Relaxed structures from a DFT study of these cases:
- the reaction RuCp2 → Ru(C5H5)* + C5H5* (RuCp2 = bis(cyclopentadienyl)ruthenium) on amorphous HfO2 with 6.7 OH per nm²
- the reaction O-H* + RuCp2 → O-Ru(C5H5)* + CpH (RuCp2 = bis(cyclopentadienyl)ruthenium) on amorphous HfO2 with 6.7 OH per nm²
- bis(cyclopentadienyl)ruthenium adsorbed on amorphous HfO2 with 6.7 OH per nm²

They can include metastable forms and reference structures, such as a clean host or a free molecule. Learned potentials proposed many of the starting structures, and made any amorphous part.

A slab (C10H24Hf28O63Ru), relaxed in r2SCAN+rVV10 with the first 49 atoms held:
126
Lattice="11.0452 0 0 -0.3012 10.8186 0 0 0 32.5" pbc="T T F"
H 3.936 6.808 6
O 4.146 7.474 6.655
H 0.503 1.544 7.021
H 2.618 3.776 7.006
O 1.034 0.885 7.479
O 1.971 3.436 7.627
H 6.892 8.544 7.691
O 1.544 9.102 7.87
O 9.528 8.735 8.066
Hf 3.057 7.979 8.209
H 4.377 10.627 8.22
O 2.018 6.307 8.3
O 4.565 9.685 8.312
O 6.901 8.256 8.61
Hf -0.088 9.996 8.558
O 10.165 4.413 8.75
Hf 2.333 1.742 8.914
O 4.261 1.958 8.916
Hf 1.026 4.792 8.981
H 6.879 6.044 8.958
O 9.872 0.572 9.287
O 6.962 5.309 9.578
O 7.57 2.533 9.751
Hf 8.725 8.243 9.782
O 1.72 0.124 9.932
Hf 5.617 9.168 10.042
O 1.548 3.061 10.13
Hf 8.717 4.309 10.109
O 3.958 7.954 10.117
Hf 5.618 2.347 10.356
O 9.403 6.454 10.39
O 10.53 9.066 10.431
O 5.564 0.263 10.567
Hf 8.797 1.012 10.78
O 7.66 9.826 10.836
O 0.983 5.385 10.872
O 5.046 4.194 10.951
O 6.887 7.56 10.973
O 9.74 2.813 11.216
Hf 6.206 5.764 11.69
O 1.466 8.172 11.661
Hf 0.732 10.249 11.7
Hf -0.152 6.857 11.828
Hf 0.517 3.438 11.92
O 7.726 4.499 11.956
O 4.279 2.08 12.061
O 6.846 1.814 12.203
Hf 3.387 7.977 12.179
O 5.192 9.052 12.168
O 9.954 0.166 12.266
O 0.979 1.478 12.341
O 4.173 6.112 12.329
O 2.795 10.179 12.548
Hf 5.151 0.299 12.635
O 10.304 5.038 12.6
Hf 7.385 8.698 12.744
Hf 4.026 4.003 12.772
O 9.409 8.09 12.793
O 2.087 3.874 13.163
O 6.73 6.89 13.466
O 6.691 10.46 13.488
Hf 7.489 3.129 13.593
O 5.777 4.239 13.608
O 0.451 9.905 13.73
O 0.395 6.871 13.923
Hf 10.79 1.065 13.994
O -0.07 3.155 14.233
O 3.02 8.111 14.24
O 8.86 1.729 14.269
O 4.436 0.145 14.531
Hf 10.233 5.153 14.589
O 8.28 4.722 14.756
Hf 10.163 8.594 14.756
O 7.946 8.765 14.835
Hf 2.25 10.085 14.762
H 5.811 4.86 14.918
O 3.216 5.2 15.018
Hf 7.913 0.127 15.141
O 1.567 1.222 15.079
O 6.568 1.868 15.092
Hf 1.863 3.329 15.166
O 3.894 2.849 15.276
Hf 7.429 6.694 15.372
Hf 1.941 6.798 15.379
O 9.631 10.522 15.403
O 9.467 6.84 15.624
O 0.763 5.049 15.825
O 5.901 5.298 15.84
O 1.001 8.622 15.862
Hf 4.927 1.338 16.082
H 7.816 3.083 16.678
O 3.118 10.692 16.714
O 6.244 10.697 16.708
Hf 4.21 4.673 16.806
O 6.648 7.634 16.962
H 6.147 9.766 16.987
O 2.989 6.467 17.166
O 2.387 3.567 17.251
H 10.012 1.726 17.513
C 8.497 3.385 17.458
H 6.058 7.135 17.548
H 2.511 10.753 17.456
O 5.14 2.834 17.576
H 1.704 4.11 17.663
C 9.66 2.677 17.891
H 3.179 6.926 17.988
H 5.925 2.907 18.144
H 7.652 5.362 18.111
C 8.409 4.597 18.214
O 4.943 5.525 18.493
C 10.282 3.447 18.924
H 5.608 5.078 19.025
C 9.51 4.633 19.12
H 6.223 0.803 19.283
H 0.13 3.172 19.465
Ru 8.281 2.886 19.572
H 9.728 5.424 19.821
C 6.767 1.37 20.023
H 8.57 0.095 20.37
H 5.446 3.14 20.409
C 8.012 0.988 20.605
C 6.368 2.613 20.609
C 8.384 1.992 21.551
C 7.371 2.998 21.551
H 9.277 1.992 22.156
H 7.357 3.886 22.163

A slab (C10H24Hf28O63Ru), relaxed in r2SCAN+rVV10 with the first 49 atoms held:
126
Lattice="11.0452 0 0 -0.3012 10.8186 0 0 0 32.5" pbc="T T F"
H 3.936 6.808 6
O 4.146 7.474 6.655
H 0.503 1.544 7.021
H 2.618 3.776 7.006
O 1.034 0.885 7.479
O 1.971 3.436 7.627
H 6.892 8.544 7.691
O 1.544 9.102 7.87
O 9.528 8.735 8.066
Hf 3.057 7.979 8.209
H 4.377 10.627 8.22
O 2.018 6.307 8.3
O 4.565 9.685 8.312
O 6.901 8.256 8.61
Hf -0.088 9.996 8.558
O 10.165 4.413 8.75
Hf 2.333 1.742 8.914
O 4.261 1.958 8.916
Hf 1.026 4.792 8.981
H 6.879 6.044 8.958
O 9.872 0.572 9.287
O 6.962 5.309 9.578
O 7.57 2.533 9.751
Hf 8.725 8.243 9.782
O 1.72 0.124 9.932
Hf 5.617 9.168 10.042
O 1.548 3.061 10.13
Hf 8.717 4.309 10.109
O 3.958 7.954 10.117
Hf 5.618 2.347 10.356
O 9.403 6.454 10.39
O 10.53 9.066 10.431
O 5.564 0.263 10.567
Hf 8.797 1.012 10.78
O 7.66 9.826 10.836
O 0.983 5.385 10.872
O 5.046 4.194 10.951
O 6.887 7.56 10.973
O 9.74 2.813 11.216
Hf 6.206 5.764 11.69
O 1.466 8.172 11.661
Hf 0.732 10.249 11.7
Hf -0.152 6.857 11.828
Hf 0.517 3.438 11.92
O 7.726 4.499 11.956
O 4.279 2.08 12.061
O 6.846 1.814 12.203
Hf 3.387 7.977 12.179
O 5.192 9.052 12.168
O 9.955 0.165 12.265
O 0.98 1.478 12.342
O 4.173 6.112 12.329
O 2.796 10.179 12.548
Hf 5.151 0.299 12.635
O 10.304 5.039 12.6
Hf 7.385 8.698 12.744
Hf 4.026 4.003 12.773
O 9.409 8.091 12.793
O 2.087 3.877 13.164
O 6.729 6.89 13.466
O 6.691 10.46 13.488
Hf 7.489 3.13 13.592
O 5.778 4.241 13.606
O 0.451 9.906 13.73
O 0.396 6.871 13.923
Hf 10.79 1.065 13.994
O -0.07 3.155 14.234
O 3.02 8.111 14.241
O 8.861 1.729 14.268
O 4.437 0.143 14.531
Hf 10.234 5.153 14.589
O 8.281 4.722 14.756
Hf 10.163 8.595 14.755
O 7.945 8.765 14.835
Hf 2.251 10.084 14.762
H 5.813 4.86 14.917
O 3.216 5.203 15.019
Hf 7.912 0.128 15.141
O 1.567 1.224 15.078
O 6.568 1.871 15.092
Hf 1.863 3.328 15.165
O 3.895 2.85 15.269
Hf 7.43 6.695 15.371
Hf 1.94 6.799 15.38
O 9.63 10.522 15.403
O 9.468 6.841 15.624
O 0.763 5.049 15.826
O 5.903 5.298 15.84
O 1.001 8.622 15.863
Hf 4.926 1.34 16.08
H 7.761 3.131 16.702
O 3.118 10.694 16.713
O 6.245 10.704 16.71
Hf 4.21 4.676 16.805
O 6.65 7.631 16.964
H 6.146 9.774 16.992
O 2.389 3.566 17.25
O 2.985 6.466 17.17
H 9.902 1.688 17.534
C 8.462 3.412 17.472
H 6.054 7.132 17.544
H 2.509 10.759 17.454
O 5.136 2.836 17.573
H 1.705 4.109 17.661
C 9.597 2.659 17.902
H 3.18 6.93 17.988
H 5.918 2.91 18.146
H 7.715 5.435 18.109
C 8.438 4.637 18.212
O 4.952 5.532 18.486
C 10.267 3.415 18.915
H 5.641 5.096 18.998
C 9.552 4.637 19.103
H 6.225 0.832 19.372
H 0.109 3.107 19.448
Ru 8.251 2.951 19.597
H 9.81 5.425 19.793
C 6.744 1.442 20.096
H 5.392 3.212 20.358
H 8.557 0.214 20.55
C 6.315 2.709 20.607
C 7.98 1.109 20.726
C 7.292 3.157 21.548
C 8.317 2.166 21.625
H 7.254 4.078 22.109
H 9.197 2.213 22.247

A slab (C10H24Hf28O63Ru), relaxed in r2SCAN+rVV10 with the first 49 atoms held:
126
Lattice="11.0452 0 0 -0.3012 10.8186 0 0 0 32.5" pbc="T T F"
H 3.936 6.808 6
O 4.146 7.474 6.655
H 0.503 1.544 7.021
H 2.618 3.776 7.006
O 1.034 0.885 7.479
O 1.971 3.436 7.627
H 6.892 8.544 7.691
O 1.544 9.102 7.87
O 9.528 8.735 8.066
Hf 3.057 7.979 8.209
H 4.377 10.627 8.22
O 2.018 6.307 8.3
O 4.565 9.685 8.312
O 6.901 8.256 8.61
Hf -0.088 9.996 8.558
O 10.165 4.413 8.75
Hf 2.333 1.742 8.914
O 4.261 1.958 8.916
Hf 1.026 4.792 8.981
H 6.879 6.044 8.958
O 9.872 0.572 9.287
O 6.962 5.309 9.578
O 7.57 2.533 9.751
Hf 8.725 8.243 9.782
O 1.72 0.124 9.932
Hf 5.617 9.168 10.042
O 1.548 3.061 10.13
Hf 8.717 4.309 10.109
O 3.958 7.954 10.117
Hf 5.618 2.347 10.356
O 9.403 6.454 10.39
O 10.53 9.066 10.431
O 5.564 0.263 10.567
Hf 8.797 1.012 10.78
O 7.66 9.826 10.836
O 0.983 5.385 10.872
O 5.046 4.194 10.951
O 6.887 7.56 10.973
O 9.74 2.813 11.216
Hf 6.206 5.764 11.69
O 1.466 8.172 11.661
Hf 0.732 10.249 11.7
Hf -0.152 6.857 11.828
Hf 0.517 3.438 11.92
O 7.726 4.499 11.956
O 4.279 2.08 12.061
O 6.846 1.814 12.203
Hf 3.387 7.977 12.179
O 5.192 9.052 12.168
O 9.963 0.162 12.256
O 0.984 1.479 12.34
O 4.173 6.113 12.327
O 2.796 10.176 12.548
Hf 5.156 0.3 12.635
O 10.296 5.039 12.594
Hf 4.027 4.005 12.767
O 9.401 8.091 12.792
Hf 7.379 8.696 12.753
O 2.089 3.879 13.16
O 6.73 6.881 13.473
O 6.688 10.458 13.503
Hf 7.481 3.124 13.606
O 5.773 4.24 13.609
O 0.449 9.901 13.728
O 0.39 6.877 13.913
Hf 10.786 1.058 13.985
O 8.856 1.719 14.248
O -0.075 3.151 14.222
O 3.026 8.113 14.24
O 4.422 0.159 14.528
Hf 10.227 5.157 14.577
O 8.282 4.692 14.801
Hf 10.154 8.593 14.751
O 7.937 8.756 14.846
Hf 2.245 10.083 14.758
H 5.795 4.84 14.943
O 3.222 5.204 15.02
O 1.565 1.222 15.073
O 6.562 1.87 15.101
Hf 7.915 0.134 15.158
Hf 1.864 3.321 15.158
O 3.896 2.856 15.302
Hf 7.419 6.673 15.381
Hf 1.941 6.798 15.363
O 9.629 10.517 15.388
O 9.459 6.834 15.618
O 0.767 5.054 15.784
O 5.887 5.271 15.864
O 0.993 8.611 15.859
Hf 4.926 1.32 16.088
H 9.936 2.94 16.403
O 3.116 10.663 16.705
O 6.229 10.697 16.71
Hf 4.169 4.666 16.817
O 6.65 7.606 16.978
H 6.133 9.775 17.011
H 7.456 3.524 17.206
O 2.326 3.57 17.244
O 2.938 6.446 17.182
C 9.55 2.774 17.396
H 6.044 7.099 17.542
H 2.524 10.695 17.461
O 4.998 2.789 17.623
H 1.613 4.075 17.659
H -0.145 6.409 17.676
C 8.218 3.07 17.822
H 3.127 6.93 17.989
H 5.498 2.793 18.441
H 0.229 1.826 18.461
C 10.251 2.169 18.483
O 4.943 5.527 18.482
C 10.535 6.119 18.647
H 8.411 6.823 18.58
H 5.733 5.203 18.922
Ru 9.616 4.176 19.081
C 9.206 6.328 19.122
C 8.096 2.634 19.181
C 9.35 2.078 19.587
H 1.279 5.192 19.635
C 0.234 5.462 19.674
H 7.222 2.707 19.814
C 9.126 5.796 20.446
H 9.572 1.658 20.556
C 10.407 5.26 20.788
H 8.255 5.805 21.083
H 10.67 4.793 21.724

A slab (C10H24Hf28O63Ru), relaxed in r2SCAN+rVV10 with the first 49 atoms held:
126
Lattice="11.0452 0 0 -0.3012 10.8186 0 0 0 32.5" pbc="T T F"
H 3.936 6.808 6
O 4.146 7.474 6.655
H 0.503 1.544 7.021
H 2.618 3.776 7.006
O 1.034 0.885 7.479
O 1.971 3.436 7.627
H 6.892 8.544 7.691
O 1.544 9.102 7.87
O 9.528 8.735 8.066
Hf 3.057 7.979 8.209
H 4.377 10.627 8.22
O 2.018 6.307 8.3
O 4.565 9.685 8.312
O 6.901 8.256 8.61
Hf -0.088 9.996 8.558
O 10.165 4.413 8.75
Hf 2.333 1.742 8.914
O 4.261 1.958 8.916
Hf 1.026 4.792 8.981
H 6.879 6.044 8.958
O 9.872 0.572 9.287
O 6.962 5.309 9.578
O 7.57 2.533 9.751
Hf 8.725 8.243 9.782
O 1.72 0.124 9.932
Hf 5.617 9.168 10.042
O 1.548 3.061 10.13
Hf 8.717 4.309 10.109
O 3.958 7.954 10.117
Hf 5.618 2.347 10.356
O 9.403 6.454 10.39
O 10.53 9.066 10.431
O 5.564 0.263 10.567
Hf 8.797 1.012 10.78
O 7.66 9.826 10.836
O 0.983 5.385 10.872
O 5.046 4.194 10.951
O 6.887 7.56 10.973
O 9.74 2.813 11.216
Hf 6.206 5.764 11.69
O 1.466 8.172 11.661
Hf 0.732 10.249 11.7
Hf -0.152 6.857 11.828
Hf 0.517 3.438 11.92
O 7.726 4.499 11.956
O 4.279 2.08 12.061
O 6.846 1.814 12.203
Hf 3.387 7.977 12.179
O 5.192 9.052 12.168
O 9.958 0.166 12.261
O 0.983 1.481 12.339
O 4.175 6.114 12.332
O 2.796 10.178 12.548
Hf 5.159 0.3 12.633
O 10.295 5.04 12.593
Hf 7.383 8.696 12.748
Hf 4.029 3.995 12.78
O 9.407 8.094 12.791
O 2.084 3.897 13.158
O 6.74 6.887 13.47
O 6.693 10.46 13.494
Hf 7.485 3.131 13.602
O 5.784 4.255 13.604
O 0.452 9.907 13.727
O 0.391 6.872 13.918
Hf 10.785 1.065 13.986
O -0.073 3.156 14.222
O 3.015 8.114 14.244
O 8.858 1.727 14.267
O 4.436 0.147 14.525
Hf 10.228 5.154 14.579
Hf 10.159 8.596 14.749
O 8.289 4.695 14.805
O 7.943 8.764 14.842
Hf 2.254 10.084 14.755
H 5.805 4.873 14.913
O 3.204 5.222 15.024
O 1.564 1.228 15.067
O 6.565 1.874 15.092
Hf 7.911 0.131 15.151
O 3.892 2.86 15.211
Hf 1.859 3.333 15.151
Hf 7.429 6.698 15.386
Hf 1.924 6.809 15.38
O 9.63 10.519 15.388
O 9.47 6.839 15.624
O 0.747 5.044 15.827
O 5.887 5.317 15.833
O 0.989 8.629 15.859
Hf 4.909 1.358 16.064
H 8.583 2.736 16.695
O 3.113 10.707 16.703
O 6.228 10.72 16.71
Hf 4.197 4.717 16.803
O 6.667 7.636 16.976
H 6.119 9.798 17.007
H 0.666 0.601 17.089
O 2.405 3.558 17.224
O 2.948 6.481 17.177
H 2.521 10.745 17.463
O 5.084 2.863 17.566
H 6.093 7.128 17.572
H 1.707 4.041 17.682
C 8.672 2.889 17.762
H 10.197 4.526 17.884
H 3.142 6.95 17.992
C 0.459 0.559 18.147
H 5.872 2.945 18.117
H 9.556 9.867 18.266
C 9.522 3.85 18.391
O 4.93 5.592 18.474
H 7.234 1.405 18.641
C 7.921 2.226 18.789
C 10.212 10.561 18.771
H 1.904 2.034 19.006
H 5.605 5.194 19.026
Ru 10.023 1.836 19.123
C 1.107 1.325 19.167
C 9.298 3.787 19.8
C 8.307 2.788 20.049
C 10.542 0.007 20.174
C 0.509 0.985 20.419
H 9.787 4.393 20.547
H 9.607 10.368 20.918
H 7.923 2.501 21.015
H 0.775 1.394 21.381

A slab (C10H24Hf28O63Ru), relaxed in r2SCAN+rVV10 with the first 49 atoms held:
126
Lattice="11.0452 0 0 -0.3012 10.8186 0 0 0 32.5" pbc="T T F"
H 3.936 6.808 6
O 4.146 7.474 6.655
H 0.503 1.544 7.021
H 2.618 3.776 7.006
O 1.034 0.885 7.479
O 1.971 3.436 7.627
H 6.892 8.544 7.691
O 1.544 9.102 7.87
O 9.528 8.735 8.066
Hf 3.057 7.979 8.209
H 4.377 10.627 8.22
O 2.018 6.307 8.3
O 4.565 9.685 8.312
O 6.901 8.256 8.61
Hf -0.088 9.996 8.558
O 10.165 4.413 8.75
Hf 2.333 1.742 8.914
O 4.261 1.958 8.916
Hf 1.026 4.792 8.981
H 6.879 6.044 8.958
O 9.872 0.572 9.287
O 6.962 5.309 9.578
O 7.57 2.533 9.751
Hf 8.725 8.243 9.782
O 1.72 0.124 9.932
Hf 5.617 9.168 10.042
O 1.548 3.061 10.13
Hf 8.717 4.309 10.109
O 3.958 7.954 10.117
Hf 5.618 2.347 10.356
O 9.403 6.454 10.39
O 10.53 9.066 10.431
O 5.564 0.263 10.567
Hf 8.797 1.012 10.78
O 7.66 9.826 10.836
O 0.983 5.385 10.872
O 5.046 4.194 10.951
O 6.887 7.56 10.973
O 9.74 2.813 11.216
Hf 6.206 5.764 11.69
O 1.466 8.172 11.661
Hf 0.732 10.249 11.7
Hf -0.152 6.857 11.828
Hf 0.517 3.438 11.92
O 7.726 4.499 11.956
O 4.279 2.08 12.061
O 6.846 1.814 12.203
Hf 3.387 7.977 12.179
O 5.192 9.052 12.168
O 9.961 0.164 12.262
O 0.982 1.479 12.342
O 4.171 6.112 12.328
O 2.798 10.179 12.549
Hf 5.148 0.298 12.634
O 10.304 5.038 12.599
Hf 7.383 8.698 12.744
Hf 4.024 4.003 12.769
O 9.408 8.091 12.793
O 2.086 3.877 13.166
O 6.727 6.89 13.464
O 6.689 10.461 13.488
Hf 7.489 3.129 13.596
O 5.776 4.241 13.601
O 0.454 9.906 13.73
O 0.397 6.871 13.922
Hf 10.793 1.065 13.994
O -0.07 3.154 14.236
O 3.021 8.112 14.243
O 8.862 1.726 14.254
O 4.439 0.149 14.533
Hf 10.235 5.153 14.587
O 8.283 4.718 14.764
Hf 10.162 8.596 14.753
O 7.942 8.764 14.835
Hf 2.253 10.085 14.763
H 5.802 4.865 14.905
O 3.214 5.207 15.021
Hf 7.914 0.134 15.137
O 1.571 1.225 15.078
O 6.574 1.878 15.103
Hf 1.865 3.327 15.168
O 3.897 2.853 15.275
Hf 7.431 6.694 15.369
Hf 1.937 6.8 15.382
O 9.629 10.521 15.398
O 9.469 6.842 15.62
O 0.761 5.05 15.827
O 5.895 5.299 15.828
O 1 8.624 15.863
Hf 4.93 1.341 16.086
O 3.12 10.69 16.713
O 6.256 10.716 16.717
Hf 4.206 4.681 16.806
H 7.438 3.563 16.908
O 6.679 7.605 16.984
H 6.157 9.793 17.016
O 2.972 6.46 17.183
O 2.381 3.575 17.252
H 2.514 10.753 17.455
O 5.1 2.827 17.589
C 8.244 3.634 17.619
H 6.081 7.094 17.554
H 9.046 1.536 17.719
H 1.694 4.122 17.655
C 9.11 2.572 18.021
H 3.192 6.946 17.981
H 5.835 2.914 18.218
H 8.249 5.817 18.169
C 8.687 4.833 18.264
O 4.997 5.551 18.458
C 10.088 3.111 18.911
H 5.759 5.154 18.895
C 9.827 4.508 19.06
H 10.881 2.557 19.391
H 10.389 5.198 19.67
Ru 8.113 3.378 19.791
H 5.154 3.245 20.16
H 6.578 0.962 20.44
C 6.104 3.141 20.663
C 6.845 1.931 20.834
C 6.8 4.186 21.345
H 6.487 5.217 21.408
C 7.991 2.227 21.632
H 8.749 1.522 21.938
C 7.963 3.62 21.946
H 8.697 4.151 22.532

A slab (C10H24Hf28O63Ru), relaxed in r2SCAN+rVV10 with the first 49 atoms held:
126
Lattice="11.0452 0 0 -0.3012 10.8186 0 0 0 32.5" pbc="T T F"
H 3.936 6.808 6
O 4.146 7.474 6.655
H 0.503 1.544 7.021
H 2.618 3.776 7.006
O 1.034 0.885 7.479
O 1.971 3.436 7.627
H 6.892 8.544 7.691
O 1.544 9.102 7.87
O 9.528 8.735 8.066
Hf 3.057 7.979 8.209
H 4.377 10.627 8.22
O 2.018 6.307 8.3
O 4.565 9.685 8.312
O 6.901 8.256 8.61
Hf -0.088 9.996 8.558
O 10.165 4.413 8.75
Hf 2.333 1.742 8.914
O 4.261 1.958 8.916
Hf 1.026 4.792 8.981
H 6.879 6.044 8.958
O 9.872 0.572 9.287
O 6.962 5.309 9.578
O 7.57 2.533 9.751
Hf 8.725 8.243 9.782
O 1.72 0.124 9.932
Hf 5.617 9.168 10.042
O 1.548 3.061 10.13
Hf 8.717 4.309 10.109
O 3.958 7.954 10.117
Hf 5.618 2.347 10.356
O 9.403 6.454 10.39
O 10.53 9.066 10.431
O 5.564 0.263 10.567
Hf 8.797 1.012 10.78
O 7.66 9.826 10.836
O 0.983 5.385 10.872
O 5.046 4.194 10.951
O 6.887 7.56 10.973
O 9.74 2.813 11.216
Hf 6.206 5.764 11.69
O 1.466 8.172 11.661
Hf 0.732 10.249 11.7
Hf -0.152 6.857 11.828
Hf 0.517 3.438 11.92
O 7.726 4.499 11.956
O 4.279 2.08 12.061
O 6.846 1.814 12.203
Hf 3.387 7.977 12.179
O 5.192 9.052 12.168
O 9.954 0.166 12.266
O 0.98 1.478 12.341
O 4.173 6.112 12.329
O 2.795 10.179 12.548
Hf 5.153 0.299 12.635
O 10.304 5.039 12.6
Hf 7.385 8.697 12.744
Hf 4.027 4.002 12.774
O 9.409 8.091 12.793
O 2.087 3.876 13.163
O 6.73 6.89 13.467
O 6.693 10.46 13.487
Hf 7.489 3.13 13.592
O 5.778 4.241 13.608
O 0.451 9.906 13.73
O 0.395 6.871 13.923
Hf 10.79 1.065 13.994
O -0.07 3.155 14.232
O 3.019 8.111 14.24
O 8.86 1.729 14.269
O 4.436 0.144 14.529
Hf 10.233 5.153 14.589
O 8.28 4.723 14.756
Hf 10.164 8.594 14.756
O 7.946 8.765 14.835
Hf 2.251 10.084 14.761
H 5.813 4.862 14.92
O 3.216 5.202 15.019
Hf 7.913 0.127 15.141
O 1.566 1.224 15.079
O 6.567 1.867 15.089
Hf 1.863 3.328 15.165
O 3.895 2.849 15.269
Hf 7.43 6.697 15.373
Hf 1.94 6.798 15.38
O 9.631 10.522 15.403
O 9.468 6.84 15.624
O 0.764 5.049 15.825
O 5.901 5.302 15.842
O 1 8.622 15.863
Hf 4.926 1.339 16.079
H 7.863 3.021 16.65
O 3.117 10.693 16.712
O 6.241 10.695 16.704
Hf 4.21 4.675 16.806
O 6.654 7.636 16.967
H 6.143 9.764 16.982
O 2.391 3.565 17.249
O 2.989 6.468 17.167
C 8.531 3.345 17.432
H 10.09 1.73 17.506
H 2.509 10.756 17.454
O 5.143 2.835 17.572
H 6.065 7.138 17.555
H 1.707 4.107 17.661
C 9.71 2.672 17.878
H 3.175 6.925 17.99
H 5.929 2.906 18.138
H 7.624 5.299 18.068
C 8.403 4.557 18.181
O 4.938 5.522 18.498
C 10.302 3.466 18.911
H 5.593 5.074 19.039
C 9.496 4.63 19.095
H 6.232 0.786 19.239
Ru 8.313 2.847 19.547
H 0.155 3.22 19.458
H 9.683 5.432 19.792
C 6.793 1.33 19.984
H 8.592 0.033 20.259
H 5.494 3.099 20.445
C 8.045 0.922 20.532
C 6.415 2.559 20.612
C 8.442 1.895 21.499
C 7.438 2.909 21.546
H 9.346 1.871 22.087
H 7.443 3.782 22.18

A slab (C5H18Hf28O63Ru), relaxed in r2SCAN+rVV10 with the first 49 atoms held:
115
Lattice="11.0452 0 0 -0.3012 10.8186 0 0 0 32.5" pbc="T T F"
H 3.936 6.808 6
O 4.146 7.474 6.655
H 0.503 1.544 7.021
H 2.618 3.776 7.006
O 1.034 0.885 7.479
O 1.971 3.436 7.627
H 6.892 8.544 7.691
O 1.544 9.102 7.87
O 9.528 8.735 8.066
Hf 3.057 7.979 8.209
H 4.377 10.627 8.22
O 2.018 6.307 8.3
O 4.565 9.685 8.312
O 6.901 8.256 8.61
Hf -0.088 9.996 8.558
O 10.165 4.413 8.75
Hf 2.333 1.742 8.914
O 4.261 1.958 8.916
Hf 1.026 4.792 8.981
H 6.879 6.044 8.958
O 9.872 0.572 9.287
O 6.962 5.309 9.578
O 7.57 2.533 9.751
Hf 8.725 8.243 9.782
O 1.72 0.124 9.932
Hf 5.617 9.168 10.042
O 1.548 3.061 10.13
Hf 8.717 4.309 10.109
O 3.958 7.954 10.117
Hf 5.618 2.347 10.356
O 9.403 6.454 10.39
O 10.53 9.066 10.431
O 5.564 0.263 10.567
Hf 8.797 1.012 10.78
O 7.66 9.826 10.836
O 0.983 5.385 10.872
O 5.046 4.194 10.951
O 6.887 7.56 10.973
O 9.74 2.813 11.216
Hf 6.206 5.764 11.69
O 1.466 8.172 11.661
Hf 0.732 10.249 11.7
Hf -0.152 6.857 11.828
Hf 0.517 3.438 11.92
O 7.726 4.499 11.956
O 4.279 2.08 12.061
O 6.846 1.814 12.203
Hf 3.387 7.977 12.179
O 5.192 9.052 12.168
O 9.953 0.157 12.266
O 0.981 1.473 12.34
O 4.181 6.114 12.34
O 2.792 10.172 12.542
Hf 5.153 0.303 12.64
O 10.299 5.041 12.601
Hf 7.394 8.706 12.737
Hf 4.043 3.991 12.813
O 9.42 8.09 12.795
O 2.089 3.871 13.132
O 6.755 6.895 13.47
O 6.696 10.461 13.487
Hf 7.492 3.13 13.608
O 5.803 4.292 13.645
O 0.459 9.906 13.733
O 0.408 6.862 13.923
Hf 10.786 1.056 13.985
O -0.069 3.154 14.208
O 3.03 8.113 14.244
O 8.87 1.734 14.256
O 4.423 0.16 14.515
Hf 10.242 5.157 14.586
O 8.299 4.716 14.798
Hf 10.178 8.604 14.756
O 7.965 8.773 14.826
Hf 2.273 10.09 14.75
H 5.867 4.902 14.929
O 3.208 5.188 14.949
Hf 7.914 0.143 15.136
O 1.563 1.226 15.077
O 6.578 1.881 15.091
O 3.894 2.859 15.139
Hf 1.857 3.299 15.104
Hf 7.452 6.732 15.364
Hf 1.952 6.804 15.37
O 9.635 10.526 15.398
O 9.481 6.848 15.631
O 0.774 5.026 15.829
O 5.928 5.349 15.881
O 1.003 8.603 15.865
Hf 4.95 1.342 16.121
Hf 4.233 4.579 16.66
O 3.121 10.681 16.695
O 6.237 10.69 16.683
O 6.626 7.757 16.9
H 6.152 9.747 16.934
O 3.092 6.44 17.099
O 2.339 3.549 17.252
H 2.514 10.794 17.432
O 4.961 2.792 17.49
H 1.663 4.175 17.546
H 5.976 7.318 17.454
H 3.11 6.717 18.018
O 4.386 4.972 18.741
Ru 3.539 2.893 19.067
H 5.231 4.734 19.137
H 1.55 0.832 19.326
H 4.157 0.142 19.535
C 2.312 1.373 19.87
C 3.69 1.009 19.981
C 2.103 2.591 20.611
H 1.168 3.116 20.731
C 4.357 2.005 20.781
H 5.397 2.003 21.069
C 3.365 2.976 21.155
H 3.552 3.882 21.713
